Relaxed surfaces of GaV4Te4Se4 (F-43m)

Miller indices refer to the conventional cell with roughly a = 10.8 Å. A slab's termination, or an adsorbate's site, needn't be the most stable one. Unless it was free, the lattice is the bulk crystal's, which may come from another functional.

A (100) slab with N added as an adsorbate (2 Ga, 1 N, 8 Se, 8 Te and 8 V atoms, net moment 9 μB), relaxed in RPBE with the first 13 atoms held:
27
Lattice="7.7286 0 0 0 7.7286 0 0 0 23.0485" pbc="T T F"
Te 2.248 0 5.92
Te 5.48 0 5.92
Se 2.023 3.864 6.216
Se 5.705 3.864 6.216
V 3.864 2.286 6.7
V 3.864 5.443 6.7
Ga 0 0 7.348
V 2.312 3.864 8.7
V 5.416 3.864 8.7
Te 0 2.125 9.001
Te 0 5.604 9.001
Se 3.864 1.954 9.065
Se 3.864 5.774 9.065
Te 5.994 3.855 11.504
Se 5.763 7.725 11.512
Te 1.746 3.884 11.598
Se 1.878 7.664 11.598
V 7.709 1.573 11.845
V 7.666 6.178 11.845
Ga 3.925 3.724 13.17
V 6.109 7.686 13.865
V 1.47 7.593 13.983
Se 7.477 5.735 14.246
Se 7.574 1.786 14.401
Te 3.82 1.493 14.567
N 2.565 6.6 14.781
Te 4.402 5.762 15.036

A (100) slab with N added as an adsorbate (2 Ga, 1 N, 8 Se, 8 Te and 8 V atoms, net moment 5.8 μB), relaxed in RPBE with the first 13 atoms held:
27
Lattice="7.7286 0 0 0 7.7286 0 0 0 23.0485" pbc="T T F"
Te 2.248 0 5.92
Te 5.48 0 5.92
Se 2.023 3.864 6.216
Se 5.705 3.864 6.216
V 3.864 2.286 6.7
V 3.864 5.443 6.7
Ga 0 0 7.348
V 2.312 3.864 8.7
V 5.416 3.864 8.7
Te 0 2.125 9.001
Te 0 5.604 9.001
Se 3.864 1.954 9.065
Se 3.864 5.774 9.065
Se 1.831 0 11.549
Se 5.897 0 11.549
Te 1.754 3.864 11.527
Te 5.978 3.864 11.524
V 0 1.564 11.904
V 0 6.166 11.904
Ga 3.869 3.862 13.203
V 1.422 0.002 14.017
V 6.297 0.002 14.015
Se 7.725 2.138 14.208
Se 7.726 5.593 14.207
Te 3.864 1.597 14.656
Te 3.864 6.13 14.65
N 7.721 0.006 15.17

A (100) slab with N added as an adsorbate (2 Ga, 1 N, 8 Se, 8 Te and 8 V atoms, net moment 7 μB), relaxed in RPBE with the first 13 atoms held:
27
Lattice="7.7286 0 0 0 7.7286 0 0 0 23.0485" pbc="T T F"
Te 2.248 0 5.92
Te 5.48 0 5.92
Se 2.023 3.864 6.216
Se 5.705 3.864 6.216
V 3.864 2.286 6.7
V 3.864 5.443 6.7
Ga 0 0 7.348
V 2.312 3.864 8.7
V 5.416 3.864 8.7
Te 0 2.125 9.001
Te 0 5.604 9.001
Se 3.864 1.954 9.065
Se 3.864 5.774 9.065
Te 1.761 3.874 11.549
Te 5.997 3.875 11.527
Se 1.855 7.714 11.523
Se 5.859 0.014 11.583
V 0.043 1.563 11.887
V 0.027 6.192 11.883
Ga 3.889 3.886 13.217
V 1.396 0.035 14.002
V 6.193 0.017 14.009
Se 7.586 2.125 14.242
Se 7.635 5.656 14.219
Te 3.819 1.619 14.637
Te 3.838 6.129 14.667
N 7.717 0.195 15.147

A (100) slab with N added as an adsorbate (2 Ga, 1 N, 8 Se, 8 Te and 8 V atoms, net moment 9 μB), relaxed in RPBE with the first 13 atoms held:
27
Lattice="7.7286 0 0 0 7.7286 0 0 0 23.0485" pbc="T T F"
Te 2.248 0 5.92
Te 5.48 0 5.92
Se 2.023 3.864 6.216
Se 5.705 3.864 6.216
V 3.864 2.286 6.7
V 3.864 5.443 6.7
Ga 0 0 7.348
V 2.312 3.864 8.7
V 5.416 3.864 8.7
Te 0 2.125 9.001
Te 0 5.604 9.001
Se 3.864 1.954 9.065
Se 3.864 5.774 9.065
Se 5.859 0 11.502
Te 6.001 3.865 11.503
Se 1.857 -0.001 11.585
Te 1.782 3.865 11.583
V 0.047 1.565 11.875
V 0.048 6.166 11.874
Ga 3.928 3.865 13.241
V 5.93 0 13.882
Se 7.543 1.885 14.281
Se 7.545 5.844 14.281
V 1.505 0 14.565
Te 3.891 1.682 14.766
Te 3.891 6.046 14.77
N 1.462 0.003 16.146

A (100) slab with N added as an adsorbate (2 Ga, 1 N, 8 Se, 8 Te and 8 V atoms, net moment 5 μB), relaxed in RPBE with the first 13 atoms held:
27
Lattice="7.7286 0 0 0 7.7286 0 0 0 23.0485" pbc="T T F"
Te 2.248 0 5.92
Te 5.48 0 5.92
Se 2.023 3.864 6.216
Se 5.705 3.864 6.216
V 3.864 2.286 6.7
V 3.864 5.443 6.7
Ga 0 0 7.348
V 2.312 3.864 8.7
V 5.416 3.864 8.7
Te 0 2.125 9.001
Te 0 5.604 9.001
Se 3.864 1.954 9.065
Se 3.864 5.774 9.065
Se 1.869 0.001 11.347
Te 5.985 3.907 11.488
Se 5.894 7.712 11.536
Te 1.739 3.874 11.558
V 0.029 6.205 11.85
V 7.702 1.634 12.042
Ga 3.872 3.878 13.165
V 1.732 7.555 13.708
V 6.402 0.227 13.903
N 0.568 1.157 13.98
Se 0.047 5.863 14.29
Te 3.889 1.555 14.516
Se 7.221 2.536 14.466
Te 3.971 6.077 14.668

A (100) slab with C added as an adsorbate (1 C, 2 Ga, 8 Se, 8 Te and 8 V atoms, net moment 8 μB), relaxed in RPBE with the first 13 atoms held:
27
Lattice="7.7286 0 0 0 7.7286 0 0 0 23.0485" pbc="T T F"
Te 2.248 0 5.92
Te 5.48 0 5.92
Se 2.023 3.864 6.216
Se 5.705 3.864 6.216
V 3.864 2.286 6.7
V 3.864 5.443 6.7
Ga 0 0 7.348
V 2.312 3.864 8.7
V 5.416 3.864 8.7
Te 0 2.125 9.001
Te 0 5.604 9.001
Se 3.864 1.954 9.065
Se 3.864 5.774 9.065
Se 1.871 0.048 11.412
Te 5.967 3.875 11.493
Se 5.872 0.07 11.624
Te 1.756 3.853 11.569
V 0.013 6.119 11.807
V 7.728 1.608 12.042
Ga 3.873 3.876 13.218
V 1.783 7.633 13.768
V 6.398 0.196 13.936
C 0.621 1.25 14.056
Se 0.105 5.921 14.321
Se 7.132 2.552 14.417
Te 3.886 1.557 14.632
Te 4.054 6.076 14.701

A (100) slab with C added as an adsorbate (1 C, 2 Ga, 8 Se, 8 Te and 8 V atoms, net moment 8 μB), relaxed in RPBE with the first 13 atoms held:
27
Lattice="7.7286 0 0 0 7.7286 0 0 0 23.0485" pbc="T T F"
Te 2.248 0 5.92
Te 5.48 0 5.92
Se 2.023 3.864 6.216
Se 5.705 3.864 6.216
V 3.864 2.286 6.7
V 3.864 5.443 6.7
Ga 0 0 7.348
V 2.312 3.864 8.7
V 5.416 3.864 8.7
Te 0 2.125 9.001
Te 0 5.604 9.001
Se 3.864 1.954 9.065
Se 3.864 5.774 9.065
Te 1.749 3.862 11.544
Te 5.979 3.862 11.544
Se 1.889 0.028 11.577
Se 5.838 0.028 11.577
V 0 1.526 11.879
V -0.001 6.183 11.852
Ga 3.864 3.857 13.244
V 6.25 -0.001 14.024
V 1.476 7.727 14.024
Se 7.727 5.691 14.236
Se 7.728 2.079 14.259
Te 3.863 1.593 14.671
Te 3.864 6.103 14.685
C 7.727 0.26 15.218

A (100) slab with C added as an adsorbate (1 C, 2 Ga, 8 Se, 8 Te and 8 V atoms, net moment 10 μB), relaxed in RPBE with the first 13 atoms held:
27
Lattice="7.7286 0 0 0 7.7286 0 0 0 23.0485" pbc="T T F"
Te 2.248 0 5.92
Te 5.48 0 5.92
Se 2.023 3.864 6.216
Se 5.705 3.864 6.216
V 3.864 2.286 6.7
V 3.864 5.443 6.7
Ga 0 0 7.348
V 2.312 3.864 8.7
V 5.416 3.864 8.7
Te 0 2.125 9.001
Te 0 5.604 9.001
Se 3.864 1.954 9.065
Se 3.864 5.774 9.065
Se 1.888 0.031 11.526
Te 5.993 3.868 11.533
Te 1.739 3.868 11.59
Se 5.753 7.708 11.598
V 7.67 1.583 11.833
V 0.001 6.185 11.841
Ga 3.904 3.684 13.202
V 1.415 0.071 13.875
V 6.24 7.66 13.937
Se 0.127 5.84 14.344
Se 7.631 1.908 14.38
C 2.941 7.165 14.645
Te 4.006 1.432 14.916
Te 4.447 5.763 15.065

A (100) slab with C added as an adsorbate (1 C, 2 Ga, 8 Se, 8 Te and 8 V atoms, net moment 10.8 μB), relaxed in RPBE with the first 13 atoms held:
27
Lattice="7.7286 0 0 0 7.7286 0 0 0 23.0485" pbc="T T F"
Te 2.248 0 5.92
Te 5.48 0 5.92
Se 2.023 3.864 6.216
Se 5.705 3.864 6.216
V 3.864 2.286 6.7
V 3.864 5.443 6.7
Ga 0 0 7.348
V 2.312 3.864 8.7
V 5.416 3.864 8.7
Te 0 2.125 9.001
Te 0 5.604 9.001
Se 3.864 1.954 9.065
Se 3.864 5.774 9.065
Te 2.071 3.865 11.531
Te 5.657 3.865 11.532
Se 1.774 0.001 11.717
Se 5.954 0.001 11.716
V 0 1.918 12.057
V 0 5.815 12.056
C -0.001 3.866 12.26
Ga 3.863 3.864 13.666
V 1.782 0.001 14.066
V 5.945 0.001 14.065
Se 7.728 1.693 14.57
Se 7.728 6.037 14.57
Te 3.864 1.625 15.071
Te 3.864 6.104 15.07

A (100) slab (2 Ga, 8 Se, 8 Te and 8 V atoms, net moment 10 μB), relaxed in RPBE with the first 13 atoms held:
26
Lattice="7.7286 0 0 0 7.7286 0 0 0 23.0485" pbc="T T F"
Te 2.248 0 5.92
Te 5.48 0 5.92
Se 2.023 3.864 6.216
Se 5.705 3.864 6.216
V 3.864 2.286 6.7
V 3.864 5.443 6.7
Ga 0 0 7.348
V 2.312 3.864 8.7
V 5.416 3.864 8.7
Te 0 2.125 9.001
Te 0 5.604 9.001
Se 3.864 1.954 9.065
Se 3.864 5.774 9.065
Se 1.908 0.007 11.488
Se 5.815 0.008 11.476
Te 1.737 3.872 11.546
Te 5.988 3.872 11.549
V 7.727 1.559 11.848
V 7.724 6.185 11.848
Ga 3.861 3.863 13.198
V 6.138 0.008 13.844
V 1.565 0.009 13.85
Se 7.716 1.852 14.331
Se 7.721 5.897 14.331
Te 3.859 1.625 14.644
Te 3.855 6.122 14.605

A (100) slab with H added as an adsorbate (2 Ga, 1 H, 8 Se, 8 Te and 8 V atoms, net moment 9 μB), relaxed in RPBE with the first 13 atoms held:
27
Lattice="7.7286 0 0 0 7.7286 0 0 0 23.0485" pbc="T T F"
Te 2.248 0 5.92
Te 5.48 0 5.92
Se 2.023 3.864 6.216
Se 5.705 3.864 6.216
V 3.864 2.286 6.7
V 3.864 5.443 6.7
Ga 0 0 7.348
V 2.312 3.864 8.7
V 5.416 3.864 8.7
Te 0 2.125 9.001
Te 0 5.604 9.001
Se 3.864 1.954 9.065
Se 3.864 5.774 9.065
Se 1.891 7.633 11.399
Se 5.863 0.082 11.478
Te 1.745 3.896 11.538
Te 6 3.864 11.549
V 7.708 6.182 11.833
V 0.103 1.58 11.926
H 1.514 1.688 12.957
Ga 3.874 3.934 13.195
V 1.495 0.156 13.791
V 6.026 0.019 13.851
Se 7.7 5.978 14.313
Se 7.474 1.851 14.46
Te 3.758 1.674 14.624
Te 3.781 6.167 14.637

A (100) slab with H added as an adsorbate (2 Ga, 1 H, 8 Se, 8 Te and 8 V atoms, net moment 11 μB), relaxed in RPBE with the first 13 atoms held:
27
Lattice="7.7286 0 0 0 7.7286 0 0 0 23.0485" pbc="T T F"
Te 2.248 0 5.92
Te 5.48 0 5.92
Se 2.023 3.864 6.216
Se 5.705 3.864 6.216
V 3.864 2.286 6.7
V 3.864 5.443 6.7
Ga 0 0 7.348
V 2.312 3.864 8.7
V 5.416 3.864 8.7
Te 0 2.125 9.001
Te 0 5.604 9.001
Se 3.864 1.954 9.065
Se 3.864 5.774 9.065
Se 5.824 0 11.517
Te 5.979 3.864 11.54
Se 1.899 0.004 11.634
Te 1.769 3.864 11.567
V 0.005 1.595 11.846
V 0.008 6.136 11.847
Ga 3.897 3.859 13.254
V 5.954 7.727 13.894
V 1.458 0.004 14.083
Se 7.594 1.835 14.348
Se 7.599 5.897 14.349
Te 3.813 1.645 14.726
Te 3.821 6.082 14.716
H 1.628 0 15.737

A (100) slab with H added as an adsorbate (2 Ga, 1 H, 8 Se, 8 Te and 8 V atoms, net moment 7 μB), relaxed in RPBE with the first 13 atoms held:
27
Lattice="7.7286 0 0 0 7.7286 0 0 0 23.0485" pbc="T T F"
Te 2.248 0 5.92
Te 5.48 0 5.92
Se 2.023 3.864 6.216
Se 5.705 3.864 6.216
V 3.864 2.286 6.7
V 3.864 5.443 6.7
Ga 0 0 7.348
V 2.312 3.864 8.7
V 5.416 3.864 8.7
Te 0 2.125 9.001
Te 0 5.604 9.001
Se 3.864 1.954 9.065
Se 3.864 5.774 9.065
Se 1.917 0.001 11.505
Te 1.713 3.868 11.535
Te 6.013 3.868 11.536
Se 5.811 7.727 11.505
V 0.001 6.255 11.827
V 7.727 1.518 11.957
Ga 3.862 3.759 13.065
V 1.514 0.244 13.855
V 6.209 0.246 13.856
Se 7.724 6.096 14.335
Te 3.862 6.214 14.258
Se 7.727 2.072 14.392
Te 3.861 1.76 14.765
H 3.863 5.742 15.877

A (100) slab with H added as an adsorbate (2 Ga, 1 H, 8 Se, 8 Te and 8 V atoms, net moment 7 μB), relaxed in RPBE with the first 13 atoms held:
27
Lattice="7.7286 0 0 0 7.7286 0 0 0 23.0485" pbc="T T F"
Te 2.248 0 5.92
Te 5.48 0 5.92
Se 2.023 3.864 6.216
Se 5.705 3.864 6.216
V 3.864 2.286 6.7
V 3.864 5.443 6.7
Ga 0 0 7.348
V 2.312 3.864 8.7
V 5.416 3.864 8.7
Te 0 2.125 9.001
Te 0 5.604 9.001
Se 3.864 1.954 9.065
Se 3.864 5.774 9.065
Se 1.87 0.032 11.485
Se 5.858 0.031 11.486
Te 1.75 3.857 11.539
Te 5.98 3.858 11.538
V 0.001 6.148 11.838
V -0.001 1.582 11.949
H 7.71 2.822 13.166
Ga 3.864 3.862 13.195
V 1.586 0.006 13.831
V 6.141 0.005 13.832
Se -0.001 5.911 14.331
Se 0 1.723 14.534
Te 3.864 1.62 14.647
Te 3.864 6.12 14.6

A (100) slab with H added as an adsorbate (2 Ga, 1 H, 8 Se, 8 Te and 8 V atoms, net moment 7 μB), relaxed in RPBE with the first 13 atoms held:
27
Lattice="7.7286 0 0 0 7.7286 0 0 0 23.0485" pbc="T T F"
Te 2.248 0 5.92
Te 5.48 0 5.92
Se 2.023 3.864 6.216
Se 5.705 3.864 6.216
V 3.864 2.286 6.7
V 3.864 5.443 6.7
Ga 0 0 7.348
V 2.312 3.864 8.7
V 5.416 3.864 8.7
Te 0 2.125 9.001
Te 0 5.604 9.001
Se 3.864 1.954 9.065
Se 3.864 5.774 9.065
Se 1.912 7.717 11.501
Se 5.72 7.655 11.516
Te 6.051 3.853 11.551
Te 1.913 4.16 11.551
V 7.701 6.238 11.823
V 7.648 1.392 11.934
H 1.341 2.716 12.395
Ga 4.04 4.034 13.3
V 6.102 0.131 13.843
V 1.536 0.174 13.837
Se 7.71 6.021 14.305
Se 7.648 1.925 14.39
Te 3.83 1.723 14.601
Te 3.861 6.222 14.743

A (100) slab (2 Ga, 8 Se, 8 Te and 8 V atoms, net moment 10 μB), relaxed in r2SCAN+rVV10:
26
Lattice="7.5506 0 0 0 7.5506 0 0 0 22.8334" pbc="T T F"
Te 2.175 0 7.128
Te 5.375 0 7.128
Se 1.946 3.775 7.424
Se 5.604 3.775 7.424
V 3.775 2.23 7.897
V 3.775 5.321 7.897
Ga 0 0 8.54
V 2.255 3.775 9.883
V 5.295 3.775 9.883
Se 3.775 1.865 10.228
Te 0 2.053 10.154
Te 0 5.497 10.154
Se 3.775 5.685 10.228
Se 1.91 0 12.606
Se 5.641 0 12.606
Te 1.722 3.775 12.679
Te 5.829 3.775 12.679
V 0 1.52 12.95
V 0 6.031 12.95
Ga 3.775 3.775 14.294
V 1.546 0 14.936
V 6.005 0 14.936
Se 0 1.829 15.409
Se 0 5.722 15.409
Te 3.775 1.6 15.706
Te 3.775 5.951 15.706

A (310) slab (7 Ga, 28 Se, 28 Te and 28 V atoms, net moment 37 μB), relaxed in r2SCAN+rVV10:
91
Lattice="10.6782 0 0 0 16.8838 0 0 0 28.4018" pbc="T T F"
Te 1.89 9.428 7.048
Se 6.453 9.657 7.505
Te 9.291 12.286 8.03
V 4.173 9.911 8.118
Se 4.159 12.236 8.474
V 6.64 11.863 8.723
Te 6.982 14.569 8.73
Ga 0.124 10.259 8.837
Se 1.341 14.463 9.193
Te 3.772 0.311 9.688
V 9.642 14.524 9.674
Te 9.201 8.415 9.875
Se 9.417 0.047 9.999
V 6.577 9.077 9.965
Se 4.105 8.628 10.083
Te 1.509 2.456 10.423
V 1.101 16.563 10.377
Ga 5.344 15.344 10.604
V 4.261 11.051 10.66
Se 6.582 2.474 10.798
Te 1.437 11.157 10.944
Se 6.709 11.22 11.035
V 4.196 2.561 11.301
Te 9.001 5.2 11.424
Se 3.988 4.965 11.593
V 1.073 13.89 11.591
Te 3.865 13.542 11.794
Se 9.331 13.498 11.781
V 6.354 4.577 11.974
Te 6.734 7.452 12.242
Ga 10.631 3.393 12.276
V 9.591 15.898 12.251
Se 1.264 7.646 12.549
Te 6.783 16.122 12.627
V 9.518 7.752 12.738
Se 1.332 16.09 12.671
V 6.382 1.96 13.216
Te 3.837 10.369 13.347
Te 9.19 1.546 13.398
Se 3.958 1.567 13.419
Se 9.236 10.122 13.407
V 0.986 9.957 13.471
V 4.223 3.973 13.868
Te 1.414 12.661 14.137
Se 6.649 12.722 14.126
Ga 5.312 8.442 14.201
Te 1.414 4.223 14.265
Se 6.649 4.162 14.275
V 4.223 12.911 14.533
V 0.986 6.927 14.931
Se 9.236 6.762 14.995
Se 3.958 15.317 14.983
Te 9.19 15.337 15.004
Te 3.837 6.515 15.055
V 6.382 14.923 15.186
Se 1.332 0.793 15.731
V 9.518 9.132 15.663
Te 6.783 0.762 15.775
Se 1.264 9.237 15.853
Ga 10.631 13.491 16.126
V 9.591 0.985 16.151
Te 6.734 9.431 16.16
V 6.354 12.307 16.428
Te 3.865 3.342 16.608
Se 9.331 3.386 16.621
V 1.073 2.994 16.811
Se 3.988 11.918 16.809
Te 9.001 11.684 16.978
V 4.196 14.322 17.101
Se 6.709 5.664 17.367
Te 1.437 5.727 17.458
Se 6.582 14.409 17.604
V 4.261 5.833 17.742
Ga 5.344 1.539 17.798
V 1.101 0.321 18.024
Te 1.509 14.428 17.979
Se 4.105 8.256 18.318
V 6.577 7.807 18.437
Se 9.417 16.837 18.403
Te 9.201 8.469 18.527
V 9.642 2.36 18.728
Te 3.772 16.573 18.714
Se 1.341 2.421 19.209
Ga 0.124 6.624 19.565
Te 6.982 2.315 19.671
V 6.64 5.021 19.679
Se 4.159 4.648 19.927
V 4.173 6.972 20.284
Te 9.291 4.598 20.372
Se 6.453 7.227 20.897
Te 1.89 7.456 21.354

A (210) slab (5 Ga, 20 Se, 20 Te and 20 V atoms, net moment 27 μB), relaxed in r2SCAN+rVV10:
65
Lattice="10.6782 0 0 -5.3391 11.9386 0 0 0 28.0476" pbc="T T F"
Te 1.875 9.104 7.044
Se 6.435 9.264 7.527
V 4.158 9.427 8.174
Te -1.418 11.793 8.391
Ga 0.111 9.688 8.927
Se 4.135 11.679 8.853
V -4.064 11.279 9.041
Te 1.601 2.017 9.427
Te -1.485 7.729 9.716
Se 6.635 1.791 9.863
Se 4.097 7.88 9.94
V 6.566 8.354 9.887
V 4.253 1.807 10.346
Te -1.665 4.369 10.82
V 4.249 10.197 10.85
Se 4.034 4.146 10.99
Te 1.427 10.26 11.146
Se -3.985 10.328 11.243
V 6.384 3.692 11.32
Ga -0.015 2.484 11.422
Te 6.749 6.475 11.951
V 6.39 0.925 12.17
Se 3.969 0.512 12.298
Te 9.186 0.546 12.337
Se 1.266 6.584 12.272
V -1.156 6.693 12.475
V 4.227 2.827 13.095
Te 3.835 9.161 13.419
Te 1.422 3.009 13.522
Se 6.648 2.958 13.538
V 0.991 8.741 13.491
Se -1.437 8.935 13.474
Ga 5.323 7.163 14.024
Te 1.422 11.317 14.526
Se -4.03 11.369 14.509
Te 3.835 5.165 14.628
Se -1.437 5.391 14.574
V 0.991 5.586 14.557
V 4.227 11.499 14.952
V -1.156 7.633 15.573
Te 3.847 1.842 15.711
Se 9.308 1.876 15.75
Se 1.266 7.742 15.775
V 1.05 1.462 15.878
Te 6.749 7.851 16.096
Ga -0.015 11.842 16.625
V -4.294 10.634 16.728
Se 6.693 3.998 16.805
Te 1.427 4.066 16.901
Se 4.034 10.18 17.057
V 4.249 4.129 17.198
Te -1.665 9.957 17.227
V 9.592 0.58 17.702
Se 4.097 6.447 18.107
Se 1.296 0.597 18.184
V 6.566 5.972 18.161
Te -1.485 6.598 18.332
Te 6.94 0.371 18.62
V 6.614 3.048 19.006
Ga 0.111 4.639 19.121
Se 4.135 2.648 19.194
Te 9.261 2.534 19.656
V 4.158 4.899 19.873
Se 6.435 5.062 20.52
Te 1.875 5.223 21.004

A (311) slab (4 Ga, 16 Se, 16 Te and 16 V atoms, net moment 18 μB), relaxed in r2SCAN+rVV10 with the first 20 atoms held:
52
Lattice="7.5506 0 0 -3.7753 12.5213 0 0 0 27.8587" pbc="T T F"
V 0 10.903 11.77
Te 2.075 0.626 12.37
Te 5.476 0.626 12.37
Se 0 6.797 12.496
Te 3.775 6.943 12.689
V -1.489 8.657 13.04
V 1.489 8.657 13.04
Ga 0 0 13.697
V 3.775 2.517 13.719
Se 1.861 3.992 14.082
Se 5.69 3.992 14.082
Te 3.775 10.019 14.14
Se 0 10.261 14.128
V 3.775 5.211 14.989
Te -2.075 7.455 15.59
Te 2.075 7.455 15.59
Se 3.775 1.106 15.715
Te 0 1.251 15.909
V 2.286 2.966 16.26
V 5.265 2.966 16.26
V 0 1.78 7.746
Se 1.94 3.17 7.829
Se 5.611 3.17 7.829
V 0 4.263 8.857
Te -1.627 6.526 8.987
Te 1.627 6.526 8.987
Te 3.775 0.077 9.336
Se 0 0 9.359
V 1.586 1.82 9.87
V 5.964 1.82 9.87
Ga 3.775 5.829 10.319
V 0 8.127 10.569
Se -1.877 9.641 10.825
Se 1.877 9.641 10.825
Te 3.775 3.286 10.946
Se 0 3.381 11.038
V 3.775 9.336 16.852
Ga 0 6.831 17.001
Se -1.871 10.857 17.204
Se 1.871 10.857 17.204
Te 0 4.308 17.346
Se 3.775 4.565 17.337
V 3.775 12.117 18.172
Te 1.731 1.742 18.872
Te 5.82 1.742 18.872
Se 3.775 7.997 18.932
Te 0 8.119 19.243
V -2.229 9.84 19.314
V 2.229 9.84 19.314
Ga 3.775 0.429 19.435
Se 3.775 11.305 20.517
Te 0 10.894 20.881

A (311) slab (4 Ga, 16 Se, 16 Te and 16 V atoms, net moment 21.1 μB), relaxed in r2SCAN+rVV10 with the first 20 atoms held:
52
Lattice="7.5506 0 0 -3.7753 12.5213 0 0 0 27.8587" pbc="T T F"
V 0 10.903 11.77
Te 2.075 0.626 12.37
Te 5.476 0.626 12.37
Se 0 6.797 12.496
Te 3.775 6.943 12.689
V -1.489 8.657 13.04
V 1.489 8.657 13.04
Ga 0 0 13.697
V 3.775 2.517 13.719
Se 1.861 3.992 14.082
Se 5.69 3.992 14.082
Te 3.775 10.019 14.14
Se 0 10.261 14.128
V 3.775 5.211 14.989
Te -2.075 7.455 15.59
Te 2.075 7.455 15.59
Se 3.775 1.106 15.715
Te 0 1.251 15.909
V 2.286 2.966 16.26
V 5.265 2.966 16.26
V 0 1.689 7.737
Se 1.941 3.078 7.792
Se 5.61 3.078 7.792
V 0 4.189 8.803
Te -1.651 6.443 8.889
Te 1.651 6.443 8.889
Te 3.775 0.039 9.337
Se 3.775 12.467 9.389
V 1.585 1.778 9.862
V 5.965 1.778 9.862
Ga 3.775 5.807 10.303
V 0 7.973 10.453
Se -1.834 9.585 10.81
Se 1.834 9.585 10.81
Te 3.775 3.266 10.934
Se 0 3.357 11.007
V 3.775 9.31 16.824
Ga 0 6.838 17.031
Se -1.88 10.869 17.208
Se 1.88 10.869 17.208
Te 0 4.301 17.332
Se 3.775 4.572 17.337
V 3.775 12.183 18.196
Te 1.747 1.767 18.899
Te 5.804 1.767 18.899
Se 3.775 8.149 18.982
V -1.992 9.848 19.341
V 1.992 9.848 19.341
Te 0 7.946 19.371
Ga 3.775 0.419 19.494
Se 3.775 11.21 20.448
Te 0 10.92 21.02

A (511) slab (5 Ga, 20 Se, 20 Te and 20 V atoms, net moment 23 μB), relaxed in r2SCAN+rVV10 with the first 26 atoms held:
65
Lattice="7.5506 0 0 -3.7753 19.6171 0 0 0 26.0735" pbc="T T F"
V 0 14.838 11.39
Se 0 6.508 11.535
Se -1.915 16.353 11.506
Se 1.915 16.353 11.506
Te 3.775 6.683 11.703
V -1.489 8.432 11.767
V 1.489 8.432 11.767
Ga 3.775 12.352 11.781
V 0 17.704 12.201
Te 2.075 0.399 12.425
Te 5.476 0.399 12.425
Te 3.775 9.956 12.628
Se 0 10.193 12.578
V 3.775 2.486 13.445
Se 1.861 4.001 13.561
Se 5.69 4.001 13.561
Se 0 13.773 13.591
Ga 0 0 13.836
Te 3.775 13.949 13.758
V -1.489 15.698 13.822
V 1.489 15.698 13.822
V 3.775 5.353 14.256
Te 2.075 7.665 14.48
Te 5.476 7.665 14.48
Se 0 17.458 14.633
Te 3.775 17.221 14.683
Se 1.938 2.213 7.539
Se 5.613 2.213 7.539
V 0 0.823 7.665
Te 1.62 5.72 8.151
Te 5.93 5.72 8.151
V 0 3.459 8.386
V 0 7.594 9.449
Se 1.856 9.151 9.432
Se 5.695 9.151 9.432
Ga 3.775 5.209 9.546
Se 3.775 18.923 9.528
Te 0 18.993 9.527
V 1.587 1.186 9.764
V 5.964 1.186 9.764
Te -1.659 12.82 10.235
Te 1.659 12.82 10.235
V 0 10.534 10.267
Te 3.775 2.808 10.591
Se 0 2.908 10.675
V 3.775 9.727 15.423
Se -1.872 11.277 15.506
Se 1.872 11.277 15.506
Se 3.775 1.456 15.689
V 2.234 3.35 15.784
V 5.317 3.35 15.784
Te 0 1.599 15.944
Ga 0 7.161 16.013
V 3.775 12.671 16.258
Te -2.044 14.906 16.594
Te 2.044 14.906 16.594
Se 3.775 5.018 16.705
Te 0 4.71 16.901
Ga 0 13.706 17.374
Se 3.775 8.725 17.677
V 2.232 10.608 17.753
V 5.319 10.608 17.753
Te 0 8.9 17.952
Se 3.775 12.252 18.702
Te 0 11.903 19.12

A (531) slab (6 Ga, 24 Se, 24 Te and 24 V atoms, net moment 30 μB), relaxed in r2SCAN+rVV10 with the first 32 atoms held:
78
Lattice="13.0781 0 0 -2.1797 12.8952 0 0 0 27.2466" pbc="T T F"
Ga 0 0 11.59
Te 5.341 1.899 11.659
Te 11.88 2.227 11.838
Se 10.93 8.479 11.806
V 3.04 5.807 11.933
Te 4.359 8.364 12.017
V 9.579 6.507 12.314
Se 2.18 3.669 12.747
Te 8.935 3.721 12.651
Se 1.074 10.113 12.695
Se 7.613 10.161 12.721
V 2.18 12.294 12.695
V 6.999 7.815 13.026
Ga 6.539 3.316 13.395
Te 11.88 5.214 13.464
Te 5.341 5.543 13.643
Se 4.391 11.795 13.611
V 9.579 9.123 13.738
Te 10.898 11.68 13.822
V 3.04 9.823 14.119
Se 9.793 0.534 14.5
Se 3.254 0.582 14.526
V 10.898 2.714 14.5
Te 2.396 7.037 14.456
Se 8.719 6.984 14.552
V 0.46 11.131 14.831
Ga 0 6.632 15.2
Te 5.341 8.53 15.269
Se 0.031 2.216 15.415
Te -1.198 8.859 15.448
V 3.04 12.439 15.543
Te 6.539 2.101 15.626
Se 5.52 12.684 7.541
V 8.783 1.891 7.762
Te 3.133 7.842 7.878
Se 11.085 1.605 8.359
Te 6.991 9.822 8.867
Se 1.257 3.772 8.979
V 7.503 12.566 9.002
Se 7.54 3.351 9.195
V 2.392 5.829 9.298
V 7.117 0.953 9.645
Ga 4.431 9.412 9.571
Te 9.867 11.321 9.712
Te 3.253 11.742 10.024
Se 4.464 5.052 10.084
Te 10.865 5.136 10.06
V 9.679 2.549 10.186
V 3.024 3.065 10.638
Te 2.423 0.406 10.756
Se 1.076 6.881 10.943
Se 7.662 6.898 10.869
V 8.702 9.13 10.886
Se 8.871 0.349 11.145
V 0.31 4.502 11.23
V 11.785 0.157 15.935
V 4.288 6.078 16.149
Se 3.135 3.865 16.158
Se 2.188 10.316 16.348
Te 8.866 10.314 16.304
Se 9.758 3.823 16.395
V 9.216 1.458 16.555
Se 6.485 5.45 17.135
Ga 6.483 9.866 17.242
Te -1.152 11.929 17.151
V 11.806 2.851 17.272
Te 5.385 12.263 17.287
Te -0.25 5.437 17.52
V 5.06 3.453 17.555
Se 2.994 7.179 17.972
Te 4.63 0.804 18.233
Se 10.88 0.766 18.167
Ga 2.117 1.066 18.172
V 2.315 4.794 18.229
V 5.04 6.327 18.781
Te 0.685 2.791 19.361
Te 6.279 8.477 19.472
Se 4.278 4.347 19.818
